Relaxed structures from a DFT study of these cases:
- a Si dangling bond (backed by one Ge, one O and one Si) with added F near the interface of HfO2/SiO2 on Si0.75Ge0.25(001) strained to Si
- a Si dangling bond (backed by one Ge, one O and one Si) near the interface of HfO2/SiO2 on Si0.75Ge0.25(001) strained to Si

They can include metastable forms and reference structures, such as a clean host or a free molecule. Learned potentials proposed many of the starting structures, and made any amorphous part.

A periodic cell (FGe22H4Hf33O130Si100, charge -1), relaxed in r2SCAN:
290
Lattice="10.8885 0 0 0 10.8885 0 1.0626 -0.3853 38.1647" pbc="T T T"
O 2.837 2.791 0.027
O 8.306 8.145 0.076
Si 4.041 3.892 0.209
Si 9.463 9.289 0.191
Si 1.595 1.772 0.317
Si 1.999 7.087 0.293
Si 4.065 9.409 0.266
Si 7.185 7.008 0.383
Si 7.497 1.817 0.489
Si 9.138 3.581 0.474
Ge 2.824 0.081 1.522
Si 0.241 8.168 1.483
Si 8.506 0.064 1.636
Si 5.67 2.809 1.587
Si 3.063 5.529 1.633
Ge 5.584 8.21 1.623
Ge 8.276 5.406 1.695
Ge 0.067 2.772 1.756
Si 4.288 1.419 2.903
Si 9.775 6.815 2.903
Ge 1.541 4.244 2.99
Si 1.522 9.546 2.956
Ge 6.997 9.652 2.973
Si 6.914 4.109 3.127
Si 4.329 6.833 3.099
Si 9.766 1.31 3.172
Ge 2.932 2.769 4.335
Ge 8.408 8.189 4.314
Si 5.553 0.068 4.351
Si 8.337 2.721 4.43
Si 0.135 5.537 4.382
Si 2.896 8.212 4.353
Si 0.269 -0.018 4.471
Si 5.659 5.501 4.503
Si 6.953 1.369 5.738
Si 1.51 6.856 5.692
Si 1.611 1.4 5.806
Si 4.27 4.12 5.769
Si 9.736 4.101 5.78
Si 7.095 6.836 5.799
Si 4.26 9.534 5.794
Si 9.739 9.538 5.765
Ge 8.362 0.031 7.13
Ge 5.603 2.722 7.142
Ge 2.87 5.494 7.067
Si 5.768 8.248 7.088
Si 2.955 0.048 7.169
Si 0.24 2.765 7.165
Si 8.43 5.483 7.172
Ge 11.076 8.174 7.158
Si 3.659 7.618 7.753
Si 9.723 1.424 8.52
Ge 6.999 4.129 8.532
Si 4.294 1.366 8.586
Si 1.598 4.133 8.554
Si 9.746 6.812 8.596
Si 7.045 9.54 8.565
Ge 1.483 9.665 8.562
F 4.573 6.052 9.507
Si 5.703 0.02 9.932
Si 10.967 0.064 9.949
Si 2.981 2.785 9.924
Si 11.126 5.459 9.948
Ge 2.913 8.258 9.924
Ge 8.352 2.723 9.965
Si 8.381 8.176 9.953
Si 5.787 5.241 10.214
Si 1.575 1.387 11.153
Si 9.741 4.11 11.291
Si 1.619 6.801 11.315
Si 4.385 9.543 11.28
Si 7.026 1.31 11.412
Si 7.065 6.814 11.36
Si 9.708 9.524 11.383
Si 4.356 3.942 11.517
Ge 2.993 0.088 12.528
Ge 11.084 2.651 12.564
Si 3.018 5.498 12.706
Si 11.139 8.152 12.689
Si 8.352 -0.055 12.824
Ge 8.409 5.452 12.751
Ge 5.688 8.169 12.757
Si 5.715 2.611 12.886
Ge 1.588 4.062 13.905
Si 1.67 9.578 13.892
Si 9.786 1.304 14.078
Si 9.798 6.842 14.13
Si 4.301 1.258 14.167
Si 7.029 4.075 14.198
Si 4.253 6.876 14.197
Ge 7.035 9.499 14.371
Si 0.56 0.158 15.311
Si 2.649 2.479 15.256
Si 10.966 5.197 15.28
Si 8.757 2.957 15.353
Si 3.259 8.718 15.376
Si 5.863 5.734 15.458
Si 5.056 10.342 15.473
Si 8.264 7.815 15.641
O 1.565 1.367 15.785
O 9.87 4.077 15.857
O 7.084 6.722 15.921
H 0.851 5.785 16.395
O 3.068 3.293 16.604
O 8.211 2.179 16.692
O 11.193 10.22 16.721
O 2.461 8.592 16.849
H 5.301 -0.142 16.889
O 5.125 5.386 16.881
O 8.894 8.068 17.152
Si 1.274 9.333 17.689
Si 2.604 3.364 18.144
O 6.49 3.537 18.076
Si 7.874 2.703 18.179
O 10.034 5.894 18.185
O 1.079 3.956 18.278
Si 5.322 4.637 18.283
Si 9.783 7.485 18.378
O 11.212 8.24 18.42
O 9.234 3.451 18.702
O 2.697 1.886 18.772
O 3.84 4.201 18.818
Si 10.511 4.477 18.828
O 1.969 10.241 18.845
O 7.457 1.484 19.136
O 5.951 5.569 19.458
Si 2.068 0.731 19.687
O 8.995 7.717 19.813
O 0.564 1.252 20.051
O 6.666 10.055 20.151
Si 7.532 0.531 20.419
O 10.733 4.736 20.403
O 9.125 0.235 20.619
O 2.92 0.544 21.047
Si 6.38 5.175 20.968
Si 10.391 1.016 21.219
O 7.824 4.52 21.254
Si 9.189 7.974 21.401
Hf 5.993 8.782 21.472
O 5.277 4.143 21.599
O 6.374 6.645 21.679
O 7.069 1.198 21.81
O 3.241 5.742 21.826
O 10.352 8.943 21.767
Hf 9.711 4.448 21.993
O 4.14 8.215 22.046
O 10.03 2.4 22.064
O 7.846 8.553 22.228
O 2.842 3.125 22.326
Si 3.879 4.348 22.35
O 9.319 6.566 22.259
O 1.54 7.682 22.314
O 11.051 0.268 22.501
Si 3.004 7.169 22.531
O 5.387 10.259 22.737
Hf 3.138 1.016 22.949
O 11.283 4.799 23.313
Hf 0.687 9.221 23.292
Hf 7.573 6.619 23.498
O 2.58 9.936 23.457
Hf 6.57 0.834 23.694
O 4.895 1.942 23.74
O 1.584 1.8 23.901
O 3.831 4.582 24.009
O 6.46 4.99 23.979
Hf 10.428 1.525 24.12
O 8.85 4.849 24.12
O 8.402 1.966 24.166
O 3.337 7.19 24.207
O 5.87 7.599 24.205
Hf 1.837 3.814 24.336
Hf 4.432 9.177 24.286
O 11.454 7.814 24.824
Hf 10.42 6.02 24.895
O 10.623 10.585 24.894
O 8.72 7.441 24.951
Hf 5.029 5.906 25.143
O 6.211 10.132 25.052
O 3.708 0.324 25.215
Hf 7.494 3.591 25.171
O 10.99 3.058 25.419
O 1.37 5.466 25.63
O 6.572 1.656 25.704
Hf 4.532 2.184 25.877
O 2.709 2.996 26.061
O 5.578 3.995 26.089
Hf 2.148 7.303 26.171
O 3.706 8.759 26.189
O 6.69 6.258 26.48
O 3.75 6.008 26.666
O 8.589 9.758 26.682
O 9.781 5.983 26.769
Hf 6.805 -0.256 26.917
Hf 8.286 7.574 26.944
O 1.443 0.76 27.001
O 1.271 9.107 27.025
Hf 10.508 10.404 26.95
O 7.987 3.746 27.061
Hf 3.008 10.46 27.061
O 9.911 1.437 27.188
Hf 0.929 2.7 27.319
O 4.682 0.875 27.506
O 6.477 8.804 27.71
Hf 6.5 4.903 28.05
O 1.941 6.895 28.229
O 9.963 7.937 28.174
O 7.256 1.122 28.347
O 10.379 3.901 28.354
Hf 8.867 2.483 28.534
O 2.229 3.78 28.474
O 4.894 3.66 28.609
Hf 3.371 5.457 28.653
O 8.012 6.163 28.703
Hf 9.945 5.841 28.91
O 5.216 6.376 29.003
O 2.758 9.715 29.023
O 10.607 10.323 29.03
Hf 0.823 8.5 29.136
Hf 5.587 1.87 29.361
O 0.911 1.855 29.494
Hf 5.749 8.319 29.543
O 7.29 3.459 29.553
O 5.401 10.48 29.815
O 3.714 1.5 30.04
O 11.061 6.923 30.262
O 9.269 1.874 30.425
Hf 2.34 2.959 30.357
O 2.89 5.099 30.534
O 7.37 8.201 30.511
Hf 10.887 0.479 30.742
Hf 3.597 10.357 30.676
O 9.525 4.663 30.878
O 4.384 8.463 31.033
O 0.901 9.351 31.04
O 5.833 2.5 31.383
Hf 7.915 3.238 31.55
O 1.932 0.849 31.745
O 1.033 3.676 31.803
Si 10.557 4.496 32.104
Si 7.695 8.394 32.083
O 3.482 3.366 32.221
O 7.047 4.927 32.195
O 9.155 7.828 32.34
Hf 11.149 7.86 32.302
O 9.862 0.087 32.426
O 2.375 7.201 32.405
O 7.449 9.941 32.456
Hf 2.496 5.173 32.619
Si 4.816 2.591 32.662
O 7.783 1.692 32.764
O 11.217 5.803 32.771
O 3.19 9.828 32.844
O 6.477 7.582 32.889
O 4.248 1.1 33.013
Si 8.388 0.237 33.074
Si 2.731 0.468 33.139
O 4.702 5.934 33.078
Hf 4.034 7.941 33.115
O 9.72 3.585 33.193
Si 6.353 5.928 33.224
O 5.43 3.313 33.985
O 11.176 8.728 34.074
O 1.904 0.777 34.449
O 2.423 5.189 34.572
O 7.17 5.828 34.626
O 8.235 0.059 34.692
Si 9.952 3.432 34.865
O 3.393 7.599 34.958
O 11.485 2.884 35.171
O 3.466 2.545 35.436
O 8.758 2.5 35.385
O 9.613 4.914 35.395
O 9.238 7.469 35.355
Si 5.093 2.801 35.522
Si 10.732 8.143 35.51
O 6.168 1.562 35.649
Si 1.935 1.966 35.57
Si 8.465 6.063 35.597
Si 2.415 6.44 35.6
Si 7.78 1.233 35.711
O 11.793 6.97 35.846
O 10.798 9.218 36.747
O 5.427 3.811 36.751
O 1.841 1.284 37.027
O 2.822 5.874 37.062
O 7.836 6.004 37.084
O 8.113 0.772 37.205
H 5.783 9.594 37.221
H 10.69 3.612 37.309
O 4.023 7.921 37.933

A periodic cell (FGe22H4Hf33O130Si100, charge -1), relaxed in r2SCAN:
290
Lattice="10.8885 0 0 0 10.8885 0 1.0626 -0.3853 38.1647" pbc="T T T"
O 2.836 2.762 0.041
O 8.312 8.132 0.086
Si 4.038 3.864 0.216
Si 9.47 9.274 0.206
Si 1.589 1.749 0.326
Si 1.976 7.058 0.297
Si 4.054 9.39 0.261
Si 7.202 6.987 0.397
Si 7.497 1.789 0.484
Si 9.137 3.562 0.472
Ge 2.818 0.052 1.535
Si 0.23 8.14 1.51
Si 8.499 0.041 1.647
Si 5.668 2.764 1.582
Si 3.045 5.502 1.622
Ge 5.59 8.207 1.61
Ge 8.319 5.396 1.711
Ge 0.06 2.754 1.761
Si 4.285 1.379 2.926
Ge 1.556 4.203 2.997
Si 9.779 6.811 2.983
Si 1.511 9.525 2.975
Ge 7.036 9.582 3.002
Si 6.922 4.082 3.086
Si 4.317 6.823 3.06
Si 9.759 1.292 3.175
Si 5.618 0.056 4.352
Ge 2.921 2.722 4.364
Si 8.342 2.724 4.424
Si 0.204 5.518 4.418
Si 5.627 5.461 4.406
Ge 8.311 8.062 4.436
Si 2.915 8.207 4.369
Si 0.235 10.831 4.478
Si 1.567 1.36 5.803
Si 6.973 1.373 5.752
Si 4.254 4.114 5.752
Si 9.762 4.097 5.771
Si 1.557 6.862 5.753
Si 9.705 9.492 5.754
Si 4.272 9.601 5.756
Si 6.877 6.693 5.972
Ge 8.371 0.017 7.129
Ge 5.623 2.731 7.144
F 5.78 5.661 7.069
Si 2.954 0.063 7.172
Si 0.215 2.736 7.163
Ge 2.899 5.5 7.157
Si 8.485 5.457 7.192
Ge 11.07 8.171 7.166
Si 5.633 8.311 7.183
Si 9.748 1.372 8.532
Si 1.545 4.122 8.546
Si 4.319 6.857 8.547
Si 4.301 1.385 8.583
Ge 7.05 4.096 8.574
Si 9.755 6.813 8.611
Ge 1.579 9.569 8.552
Si 7.017 9.587 8.576
Si 11.046 0.005 9.914
Si 2.955 2.809 9.9
Si 5.642 5.475 9.95
Si 8.359 8.192 9.94
Si 5.689 0.05 9.955
Ge 8.372 2.669 9.986
Si 11.106 5.455 9.969
Ge 2.953 8.169 9.978
Si 1.56 1.408 11.136
Si 9.709 4.112 11.297
Si 6.986 6.837 11.296
Si 4.365 9.57 11.295
Si 7.003 1.341 11.432
Si 4.318 4.128 11.367
Si 1.557 6.815 11.357
Si 9.694 9.548 11.358
Ge 2.96 0.119 12.52
Ge 11.069 2.668 12.561
Si 2.98 5.538 12.721
Ge 8.339 5.483 12.699
Si 11.087 8.187 12.702
Si 8.338 -0.029 12.821
Si 5.66 2.741 12.778
Ge 5.683 8.201 12.756
Ge 1.571 4.076 13.91
Si 1.645 9.604 13.888
Si 4.291 1.336 14.093
Si 9.774 1.325 14.078
Si 9.739 6.851 14.099
Si 6.988 4.112 14.17
Si 4.242 6.915 14.198
Ge 7.034 9.522 14.371
Si 2.644 2.5 15.248
Si 10.919 5.214 15.249
Si 0.548 0.183 15.315
Si 8.713 2.977 15.328
Si 3.258 8.77 15.362
Si 5.052 10.419 15.418
Si 5.842 5.761 15.459
Si 8.244 7.831 15.642
O 1.573 1.377 15.78
O 9.819 4.104 15.832
O 7.059 6.747 15.936
H 0.793 5.824 16.361
O 3.079 3.297 16.602
O 8.165 2.205 16.67
O 11.184 10.248 16.727
H 5.279 -0.041 16.83
O 2.47 8.643 16.84
O 5.112 5.393 16.88
O 8.896 8.078 17.143
Si 1.271 9.358 17.686
Si 2.596 3.376 18.136
O 6.468 3.541 18.098
Si 7.858 2.713 18.168
O 10.03 5.905 18.184
O 1.068 3.965 18.252
Si 5.307 4.651 18.286
Si 9.785 7.497 18.37
O 11.217 8.248 18.402
O 9.224 3.459 18.678
O 2.688 1.902 18.773
O 3.822 4.222 18.819
Si 10.502 4.481 18.814
O 1.958 10.257 18.852
O 7.465 1.483 19.122
O 5.938 5.586 19.457
Si 2.061 0.748 19.69
O 9.001 7.733 19.806
O 0.558 1.269 20.056
O 6.664 10.063 20.148
Si 7.529 0.54 20.414
O 10.729 4.724 20.391
O 9.121 0.243 20.625
O 2.917 0.558 21.047
Si 6.38 5.184 20.963
Si 10.387 1.024 21.223
O 7.824 4.528 21.244
Si 9.191 7.983 21.396
Hf 5.995 8.788 21.469
O 5.278 4.149 21.596
O 6.376 6.652 21.679
O 7.061 1.211 21.802
O 3.243 5.748 21.824
O 10.355 8.948 21.767
Hf 9.712 4.455 21.987
O 4.143 8.221 22.048
O 10.026 2.407 22.07
O 7.848 8.561 22.224
O 2.843 3.132 22.327
Si 3.881 4.355 22.348
O 9.319 6.572 22.251
O 1.542 7.688 22.314
O 11.049 0.274 22.502
Si 3.006 7.175 22.531
O 5.39 10.264 22.735
Hf 3.139 1.022 22.95
O 11.285 4.805 23.309
Hf 0.689 9.226 23.292
Hf 7.575 6.624 23.495
O 2.582 9.943 23.456
Hf 6.571 0.84 23.689
O 4.896 1.947 23.741
O 1.585 1.804 23.9
O 3.833 4.589 24.007
O 6.462 4.995 23.977
Hf 10.429 1.53 24.121
O 8.852 4.853 24.116
O 8.402 1.968 24.165
O 3.339 7.195 24.206
O 5.873 7.603 24.206
Hf 1.839 3.818 24.333
Hf 4.435 9.181 24.284
O 11.456 7.817 24.823
Hf 10.422 6.022 24.893
O 8.723 7.443 24.949
O 10.627 10.588 24.893
O 6.215 10.136 25.048
Hf 5.032 5.91 25.142
O 3.711 0.326 25.217
Hf 7.495 3.594 25.169
O 10.992 3.063 25.418
O 1.373 5.469 25.627
O 6.573 1.659 25.703
Hf 4.535 2.185 25.879
O 2.711 2.999 26.058
O 5.581 3.999 26.087
Hf 2.151 7.305 26.169
O 3.71 8.761 26.188
O 6.694 6.258 26.479
O 3.753 6.01 26.664
O 8.594 9.757 26.681
O 9.784 5.984 26.767
Hf 6.809 -0.256 26.914
Hf 8.291 7.574 26.943
Hf 10.513 10.405 26.949
O 1.448 0.761 27.001
O 1.275 9.107 27.026
O 7.99 3.745 27.06
Hf 3.012 10.461 27.063
O 9.916 1.438 27.186
Hf 0.933 2.701 27.317
O 4.687 0.874 27.508
O 6.482 8.804 27.709
Hf 6.504 4.901 28.048
O 1.944 6.894 28.228
O 9.966 7.935 28.176
O 7.26 1.12 28.346
O 10.383 3.901 28.354
Hf 8.871 2.482 28.533
O 2.233 3.779 28.473
O 4.898 3.655 28.605
Hf 3.374 5.457 28.651
O 8.015 6.161 28.702
Hf 9.948 5.84 28.91
O 5.219 6.374 29.001
O 2.763 9.713 29.025
O 10.612 10.322 29.029
Hf 0.826 8.498 29.137
Hf 5.592 1.868 29.361
O 0.916 1.854 29.493
Hf 5.753 8.315 29.542
O 7.293 3.457 29.554
O 5.406 10.476 29.816
O 3.719 1.496 30.041
O 11.065 6.92 30.264
O 9.274 1.871 30.424
Hf 2.347 2.956 30.355
O 2.899 5.096 30.532
O 7.371 8.186 30.512
Hf 10.892 0.477 30.74
Hf 3.603 10.353 30.678
O 9.528 4.659 30.88
O 4.39 8.458 31.035
O 0.903 9.347 31.041
O 5.836 2.498 31.384
Hf 7.919 3.234 31.55
O 1.936 0.843 31.747
O 1.038 3.674 31.798
Si 10.561 4.492 32.104
Si 7.699 8.386 32.083
O 3.485 3.362 32.222
O 7.056 4.92 32.208
O 9.159 7.823 32.342
Hf 11.153 7.857 32.306
O 9.866 0.081 32.422
O 2.379 7.197 32.407
O 7.451 9.935 32.446
Hf 2.499 5.169 32.616
Si 4.819 2.586 32.664
O 7.787 1.685 32.761
O 11.22 5.799 32.771
O 3.195 9.821 32.844
O 6.484 7.577 32.897
O 4.252 1.094 33.012
Si 8.391 0.229 33.066
Si 2.735 0.46 33.139
O 4.709 5.929 33.083
Hf 4.038 7.935 33.117
O 9.729 3.574 33.192
Si 6.359 5.923 33.234
O 5.432 3.302 33.991
O 11.171 8.724 34.08
O 1.908 0.764 34.451
O 2.428 5.178 34.568
O 7.172 5.822 34.639
O 8.24 0.045 34.684
Si 9.959 3.419 34.864
O 3.395 7.589 34.96
O 11.492 2.87 35.173
O 3.471 2.527 35.445
O 8.765 2.486 35.383
O 9.619 4.901 35.393
O 9.238 7.459 35.367
Si 5.099 2.783 35.526
Si 10.733 8.134 35.517
O 6.177 1.547 35.649
Si 1.939 1.949 35.576
Si 8.472 6.049 35.607
Si 2.415 6.428 35.596
Si 7.789 1.217 35.706
O 11.792 6.957 35.838
O 5.43 3.785 36.762
O 10.809 9.201 36.761
O 1.843 1.264 37.032
O 2.81 5.858 37.059
O 7.856 5.974 37.099
O 8.129 0.744 37.195
H 5.74 9.58 37.202
H 10.698 3.574 37.304
O 4.01 7.892 37.955

A periodic cell (FGe22H4Hf33O130Si100, charge -1), relaxed in r2SCAN:
290
Lattice="10.8885 0 0 0 10.8885 0 1.0626 -0.3853 38.1647" pbc="T T T"
O 2.867 2.79 0.035
O 8.342 8.161 0.094
Si 4.061 3.904 0.2
Si 9.505 9.3 0.186
Si 1.618 1.778 0.321
Si 2.038 7.09 0.28
Si 4.104 9.416 0.263
Si 7.234 7.011 0.397
Si 7.527 1.84 0.477
Si 9.172 3.603 0.475
Ge 2.853 0.08 1.522
Si 0.289 8.172 1.468
Si 8.551 0.09 1.612
Si 5.702 2.84 1.57
Si 3.087 5.533 1.633
Ge 5.619 8.215 1.621
Ge 8.333 5.421 1.724
Ge 0.099 2.792 1.76
Si 4.313 1.449 2.883
Si 9.875 6.808 2.921
Ge 7.061 9.657 2.941
Ge 1.585 4.241 3.01
Si 1.549 9.544 2.963
Si 6.932 4.131 3.128
Si 4.362 6.836 3.098
Si 9.793 1.325 3.167
Si 5.662 0.15 4.287
Ge 8.495 8.208 4.272
Ge 2.965 2.766 4.363
Si 8.368 2.753 4.417
Si 0.234 5.544 4.445
Si 2.947 8.226 4.368
Si 0.29 -0.017 4.459
Si 5.672 5.515 4.518
Si 4.333 9.687 5.649
Si 6.999 1.412 5.749
Si 7.159 6.878 5.724
Si 1.601 1.39 5.806
Si 4.276 4.141 5.801
Si 9.751 4.116 5.782
Si 1.605 6.874 5.777
Si 9.779 9.543 5.769
Si 5.855 8.418 6.911
Ge 8.363 0.011 7.119
Si 2.995 0.061 7.149
Ge 5.622 2.737 7.157
Si 11.053 2.692 7.164
Ge 2.826 5.399 7.17
Si 8.424 5.504 7.161
Ge 11.085 8.16 7.181
F 4.793 7.412 7.603
Si 9.718 1.341 8.532
Ge 7.012 4.149 8.541
Ge 1.6 9.579 8.539
Si 4.293 1.379 8.597
Si 1.486 4.046 8.561
Si 9.732 6.803 8.612
Si 7.029 9.563 8.573
Si 3.548 6.041 9.336
Si 5.678 0.025 9.94
Si 11.039 -0.012 9.914
Ge 8.347 2.693 9.948
Si 2.944 2.797 9.913
Si 8.349 8.174 9.947
Si 5.646 5.388 10.023
Si 11.099 5.446 9.963
Ge 2.9 8.192 10.028
Si 1.556 1.382 11.145
Si 9.688 4.114 11.287
Si 6.969 6.816 11.302
Si 4.361 9.554 11.306
Si 6.981 1.338 11.418
Si 4.317 4.051 11.411
Si 1.503 6.822 11.382
Si 9.68 9.531 11.371
Ge 2.951 0.093 12.54
Ge 11.048 2.653 12.549
Si 2.958 5.515 12.68
Ge 8.32 5.466 12.713
Si 8.318 -0.032 12.801
Si 5.645 2.667 12.839
Ge 5.655 8.165 12.766
Si 11.026 8.169 12.75
Ge 1.561 4.061 13.895
Si 1.625 9.579 13.899
Si 4.279 1.282 14.144
Si 9.757 1.304 14.069
Si 9.704 6.825 14.139
Si 6.981 4.082 14.184
Si 4.2 6.865 14.194
Ge 7.015 9.503 14.358
Si 2.622 2.482 15.248
Si 0.535 0.168 15.315
Si 8.712 2.958 15.332
Si 10.916 5.189 15.255
Si 3.23 8.722 15.367
Si 5.027 10.356 15.443
Si 5.814 5.734 15.458
Si 8.206 7.808 15.653
O 1.529 1.383 15.789
O 9.832 4.066 15.847
O 6.995 6.757 15.952
H 0.799 5.79 16.366
O 3.05 3.294 16.597
O 8.161 2.185 16.674
O 11.168 10.231 16.727
O 2.44 8.601 16.846
H 5.271 -0.127 16.86
O 5.086 5.359 16.879
O 8.855 8.065 17.157
Si 1.249 9.334 17.685
Si 2.579 3.359 18.133
O 6.458 3.524 18.104
Si 7.848 2.696 18.168
O 10.006 5.891 18.181
O 1.054 3.95 18.264
Si 5.291 4.627 18.286
Si 9.757 7.482 18.371
O 11.186 8.237 18.409
O 9.21 3.444 18.688
O 2.672 1.878 18.757
O 3.809 4.192 18.826
Si 10.486 4.47 18.812
O 1.942 10.232 18.852
O 7.456 1.466 19.122
O 5.921 5.569 19.456
Si 2.047 0.728 19.678
O 8.98 7.713 19.815
O 11.435 1.254 20.05
O 6.656 10.049 20.149
Si 7.521 0.526 20.413
O 10.713 4.724 20.39
O 9.111 0.228 20.631
O 2.904 0.548 21.039
Si 6.368 5.171 20.96
Si 10.379 1.012 21.219
O 7.813 4.52 21.248
Si 9.18 7.97 21.4
Hf 5.986 8.773 21.466
O 5.27 4.136 21.599
O 6.364 6.639 21.678
O 7.052 1.201 21.8
O 3.235 5.739 21.825
O 10.342 8.938 21.771
Hf 9.701 4.444 21.983
O 10.019 2.396 22.067
O 4.134 8.212 22.054
O 7.836 8.546 22.229
O 2.832 3.124 22.325
Si 3.872 4.345 22.347
O 9.313 6.561 22.26
O 1.533 7.679 22.315
O 11.045 0.266 22.5
Si 2.996 7.165 22.532
O 5.383 10.253 22.732
Hf 3.127 1.014 22.939
O 11.275 4.795 23.308
Hf 0.68 9.219 23.29
Hf 7.564 6.612 23.494
O 2.574 9.936 23.454
Hf 6.563 0.831 23.684
O 4.886 1.936 23.735
O 1.579 1.796 23.9
O 3.825 4.577 24.008
O 6.452 4.983 23.98
Hf 10.422 1.523 24.116
O 8.843 4.844 24.12
O 8.394 1.96 24.164
O 3.329 7.184 24.208
O 5.863 7.591 24.207
Hf 1.83 3.81 24.33
Hf 4.427 9.172 24.28
O 11.447 7.813 24.824
Hf 10.414 6.017 24.887
O 8.713 7.437 24.946
O 10.62 10.584 24.893
O 6.207 10.128 25.047
Hf 5.023 5.9 25.142
O 3.704 0.318 25.217
Hf 7.488 3.586 25.169
O 10.985 3.055 25.417
O 1.364 5.463 25.624
O 6.564 1.652 25.699
Hf 4.526 2.18 25.869
O 2.703 2.995 26.058
O 5.573 3.991 26.093
Hf 2.142 7.299 26.166
O 3.702 8.754 26.186
O 6.686 6.255 26.48
O 3.745 6.004 26.665
O 8.587 9.756 26.678
O 9.777 5.982 26.764
Hf 6.804 -0.257 26.909
Hf 8.284 7.571 26.937
Hf 10.507 10.402 26.947
O 1.442 0.758 27.004
O 1.269 9.105 27.024
O 7.984 3.742 27.06
Hf 3.008 10.457 27.057
O 9.911 1.435 27.188
Hf 0.929 2.698 27.313
O 4.678 0.877 27.506
O 6.477 8.803 27.708
Hf 6.499 4.901 28.048
O 1.935 6.89 28.227
O 9.962 7.936 28.17
O 7.255 1.12 28.343
O 10.379 3.899 28.352
Hf 8.866 2.481 28.53
O 2.229 3.779 28.473
O 4.892 3.661 28.617
Hf 3.37 5.458 28.65
O 8.012 6.16 28.702
Hf 9.945 5.841 28.902
O 5.215 6.377 29.002
O 2.76 9.708 29.021
O 10.607 10.321 29.03
Hf 0.823 8.499 29.131
Hf 5.587 1.868 29.357
O 0.915 1.853 29.497
Hf 5.755 8.317 29.541
O 7.291 3.458 29.554
O 5.401 10.476 29.813
O 3.717 1.495 30.044
O 11.059 6.924 30.262
O 9.271 1.871 30.423
Hf 2.347 2.958 30.352
O 2.893 5.1 30.533
O 7.375 8.199 30.514
Hf 10.89 0.478 30.739
Hf 3.597 10.352 30.673
O 9.53 4.659 30.878
O 4.391 8.459 31.034
O 0.91 9.349 31.038
O 5.84 2.497 31.382
Hf 7.92 3.236 31.546
O 1.937 0.845 31.75
O 1.042 3.674 31.8
Si 10.565 4.493 32.099
Si 7.704 8.395 32.084
O 3.49 3.367 32.219
O 7.065 4.924 32.213
O 9.164 7.832 32.346
Hf 11.158 7.857 32.295
O 9.87 0.087 32.429
O 2.385 7.199 32.404
O 7.455 9.942 32.458
Hf 2.502 5.171 32.614
Si 4.823 2.59 32.66
O 7.79 1.694 32.768
O 11.225 5.8 32.768
O 3.202 9.826 32.845
O 6.49 7.582 32.896
O 4.255 1.102 33.021
Si 8.395 0.238 33.073
Si 2.74 0.465 33.14
O 4.717 5.933 33.086
Hf 4.045 7.939 33.109
O 9.736 3.579 33.193
Si 6.367 5.929 33.236
O 5.438 3.314 33.983
O 11.196 8.72 34.072
O 1.917 0.774 34.456
O 2.432 5.187 34.57
O 7.183 5.836 34.643
O 8.244 0.062 34.694
Si 9.967 3.432 34.861
O 3.405 7.601 34.956
O 11.497 2.88 35.178
O 3.477 2.548 35.444
O 8.77 2.507 35.387
O 9.633 4.916 35.39
O 9.257 7.472 35.367
Si 5.104 2.806 35.518
Si 10.755 8.14 35.509
Si 1.948 1.964 35.573
Si 8.488 6.064 35.604
Si 2.433 6.439 35.595
Si 7.792 1.241 35.707
O 6.18 1.569 35.654
O 11.811 6.966 35.857
O 5.438 3.822 36.744
O 10.829 9.223 36.742
O 1.86 1.287 37.036
O 2.855 5.874 37.056
O 7.883 5.996 37.104
O 8.13 0.784 37.204
H 5.822 9.608 37.223
H 10.725 3.654 37.317
O 4.076 7.915 37.927
